Relaxed structures from a DFT study of the reaction C2H6ClOSi* + H* → C2H7ClOSi at a full inhibitor layer of dichlorodimethylsilane (bound by SiMe2Cl2 + H* → SiC2H6Cl* + HCl; 2.8 per nm²) on amorphous SiO2 with 4.1 OH per nm²

They can include metastable forms and reference structures, such as a clean host or a free molecule. Learned potentials proposed many of the starting structures, and made any amorphous part.

A slab (C8Cl4H32O60Si33), relaxed in r2SCAN+rVV10 with the first 34 atoms held:
137
Lattice="12.0481 0 0 -0.1842 12.0409 0 0 0 30" pbc="T T F"
H 6.495 8.504 6
H 1.397 2.37 6.221
H 5.891 4.253 6.189
H 11.44 11.547 6.235
O 0.269 11.591 6.618
O 0.771 2.226 6.933
O 8.161 3.645 7.092
H 10.633 4.226 7.212
Si 6.606 3.958 7.436
Si 6.571 8.685 7.449
Si 0.771 0.764 7.654
O 7.192 10.182 7.744
H 2.94 4.14 7.884
Si 9.444 3.98 8.027
O 5.941 2.668 8.148
O 7.549 7.546 8.092
O 5.076 8.57 8.086
O 2.237 0.405 8.21
O 6.488 5.182 8.481
O 9.145 0.083 8.704
O 11.695 0.874 8.784
O 9.067 5.368 8.81
O 3.884 10.753 8.875
O 9.703 2.679 8.951
Si 7.654 6.183 8.968
Si 7.948 10.878 9.001
Si 3.326 0.06 9.346
Si 10.2 1.178 9.301
Si 4.285 9.267 9.312
O 8.806 9.659 9.647
O 2.968 8.441 9.835
O 6.863 11.426 10.101
O 5.329 9.28 10.562
O 2.308 11.819 10.685
Si 3.016 4.305 9.327
O 3.047 5.9 9.465
O 4.473 1.161 9.661
Si 5.359 2.515 9.659
O 4.371 3.738 9.992
O 1.791 3.628 10.143
O 7.293 6.475 10.507
Si 2.864 7.026 10.576
O 6.537 2.65 10.77
O 10.342 1.094 10.903
Si 9.194 9.475 11.216
O 1.409 6.79 11.258
O 11.726 3.283 11.534
O 10.673 10.025 11.481
O 4.126 7.05 11.607
O 9.046 3.181 11.749
Si 1.291 3.325 11.656
O 9.012 7.96 11.736
Si 7.113 11.486 11.724
Si 10.453 2.367 11.911
Si 7.666 7.077 11.949
Si 4.977 8.414 11.935
O 7.926 0.883 12.027
Si 7.603 2.46 11.972
Si 1.99 0.31 12.119
O 8.187 10.363 12.101
O 1.969 1.943 12.196
O 0.294 11.862 12.31
O 6.415 7.957 12.522
O 1.678 4.583 12.643
Si 1.151 6.123 12.713
Si 11.415 10.643 12.773
O 5.934 11.279 12.824
O 3.998 9.289 12.875
O 7.971 5.879 12.976
O 2.714 11.618 13.236
O 11.663 6.144 13.267
O 0.266 9.396 13.283
O 10.752 1.846 13.402
O 7.074 2.841 13.453
H 4.924 4.822 13.66
O 1.897 7.173 13.719
O 10.398 11.271 13.888
Si 3.34 10.307 13.953
Si 1.129 8.496 14.311
Si 10.265 0.736 14.471
Si 8.498 5.642 14.481
Si 5.901 11.398 14.467
O 9.211 4.181 14.619
O 8.705 1.045 14.72
C 4.684 4.586 14.7
Si 7.362 1.953 14.81
H 3.625 4.811 14.85
Si 11.225 6.542 14.793
O 9.629 6.771 14.84
O 6.132 0.905 14.903
H 4.83 3.517 14.856
O 2.261 9.493 14.872
H 10.091 4.144 15.015
O 4.48 10.817 14.953
O 7.048 10.555 15.238
O 0.004 7.852 15.309
O 7.269 5.74 15.508
Cl 4.914 7.545 15.664
O 11.075 0.958 15.845
O 11.608 5.303 15.774
Si 5.673 5.614 15.869
H 11.435 10.095 16.047
Cl 1.967 0.787 16.194
O 7.26 2.84 16.154
H 8.005 3.43 16.308
H 9.195 8.829 16.523
H 7.731 7.866 16.721
Si 7.251 10.273 16.849
Si 0.075 0.306 16.915
C 11.776 10.509 16.994
C 8.259 8.75 17.079
H 1.457 3.434 17.184
H 0.676 10.039 17.257
H 2.096 5.058 17.44
Si 11.744 5.153 17.41
H 4.955 9.591 17.465
C 5.522 5.177 17.656
H 11.032 10.245 17.749
H 5.199 11.329 17.683
Cl 8.386 11.826 17.659
H 5.865 4.155 17.825
C 1.319 4.354 17.754
C 5.665 10.348 17.796
Cl 10.143 3.946 17.954
H 4.487 5.257 17.991
H 10.575 7.245 17.968
H 0.279 7.456 18.039
H 8.492 8.618 18.138
H 6.126 5.855 18.264
C 11.511 6.77 18.271
C 11.969 1.037 18.602
H 0.139 2.1 18.636
H 1.469 4.139 18.813
H 5.879 10.198 18.857
H 10.96 0.882 18.989
H 0.624 0.521 19.261
H 11.477 6.617 19.352

A slab (C6Cl3H25O59Si32), relaxed in r2SCAN+rVV10 with the first 34 atoms held:
125
Lattice="12.0481 0 0 -0.1842 12.0409 0 0 0 30" pbc="T T F"
H 6.495 8.504 6
H 1.397 2.37 6.221
H 5.891 4.253 6.189
H 11.44 11.547 6.235
O 0.269 11.591 6.618
O 0.771 2.226 6.933
O 8.161 3.645 7.092
H 10.633 4.226 7.212
Si 6.606 3.958 7.436
Si 6.571 8.685 7.449
Si 0.771 0.764 7.654
O 7.192 10.182 7.744
H 2.94 4.14 7.884
Si 9.444 3.98 8.027
O 5.941 2.668 8.148
O 7.549 7.546 8.092
O 5.076 8.57 8.086
O 2.237 0.405 8.21
O 6.488 5.182 8.481
O 9.145 0.083 8.704
O 11.695 0.874 8.784
O 9.067 5.368 8.81
O 3.884 10.753 8.875
O 9.703 2.679 8.951
Si 7.654 6.183 8.968
Si 7.948 10.878 9.001
Si 3.326 0.06 9.346
Si 10.2 1.178 9.301
Si 4.285 9.267 9.312
O 8.806 9.659 9.647
O 2.968 8.441 9.835
O 6.863 11.426 10.101
O 5.329 9.28 10.562
O 2.308 11.819 10.685
Si 3.027 4.309 9.326
O 3.092 5.905 9.439
O 4.475 1.158 9.662
Si 5.358 2.513 9.655
O 4.376 3.734 9.994
O 1.809 3.652 10.167
O 7.28 6.397 10.527
Si 2.891 7.018 10.559
O 6.539 2.655 10.761
O 10.327 1.074 10.901
O 1.434 6.776 11.216
Si 9.196 9.459 11.209
O 11.713 3.262 11.479
O 10.68 9.97 11.515
O 4.142 7.047 11.6
O 8.997 7.926 11.629
O 9.053 3.191 11.724
Si 1.269 3.323 11.659
Si 7.119 11.482 11.728
Si 10.448 2.359 11.889
Si 7.614 2.47 11.948
Si 7.672 7.053 11.941
Si 4.986 8.411 11.936
O 7.917 0.89 12.023
Si 1.97 0.287 12.122
O 8.192 10.354 12.097
O 1.929 1.926 12.199
O 0.288 11.802 12.319
O 6.426 7.946 12.513
O 1.574 4.589 12.664
Si 1.106 6.153 12.67
Si 11.4 10.599 12.815
O 5.953 11.284 12.85
O 4.019 9.273 12.902
O 8.015 5.946 13.078
O 11.593 6.34 13.083
O 2.687 11.574 13.234
O 10.73 1.852 13.384
O 7.126 2.887 13.436
O 0.205 9.353 13.404
H 5.313 5.134 13.627
O 1.893 7.144 13.702
O 10.382 11.269 13.897
Si 3.324 10.277 13.972
O 9.486 7.689 14.383
Si 1.113 8.417 14.369
Si 10.255 0.737 14.45
Si 10.894 6.825 14.482
Si 5.876 11.443 14.487
C 4.974 4.896 14.637
Si 8.622 6.264 14.557
O 8.685 1.016 14.689
H 3.911 5.145 14.697
Si 7.382 1.975 14.765
H 5.082 3.823 14.793
O 6.116 0.968 14.891
O 2.257 9.435 14.892
O 10.034 5.497 15
O 4.452 10.852 14.958
O -0.013 7.657 15.321
O 7.012 10.649 15.329
O 7.467 6.138 15.647
O 11.041 0.981 15.824
Cl 5.015 7.782 15.811
Si 5.859 5.885 15.916
O 7.465 3.019 15.999
Cl 1.971 0.956 16.059
H 11.787 10.227 16.41
H 9.221 9.123 16.668
H 7.821 2.646 16.812
Si 0.123 0.58 16.923
Si 7.216 10.486 16.952
H 7.827 8.119 17.061
C 8.327 9.06 17.292
C -0.158 10.818 17.322
H 4.957 9.741 17.639
Cl 8.436 0.128 17.696
C 5.643 5.309 17.656
H 5.107 11.5 17.684
H 6.06 4.31 17.781
H 4.582 5.274 17.91
H 0.73 10.474 17.854
C 5.626 10.562 17.893
H 11.012 10.624 17.942
H -0.01 2.738 18.08
H 8.628 9.05 18.341
C 11.991 1.691 18.386
H 6.138 5.988 18.353
H 11.03 1.518 18.876
H 5.842 10.529 18.963
H 0.736 1.512 19.114
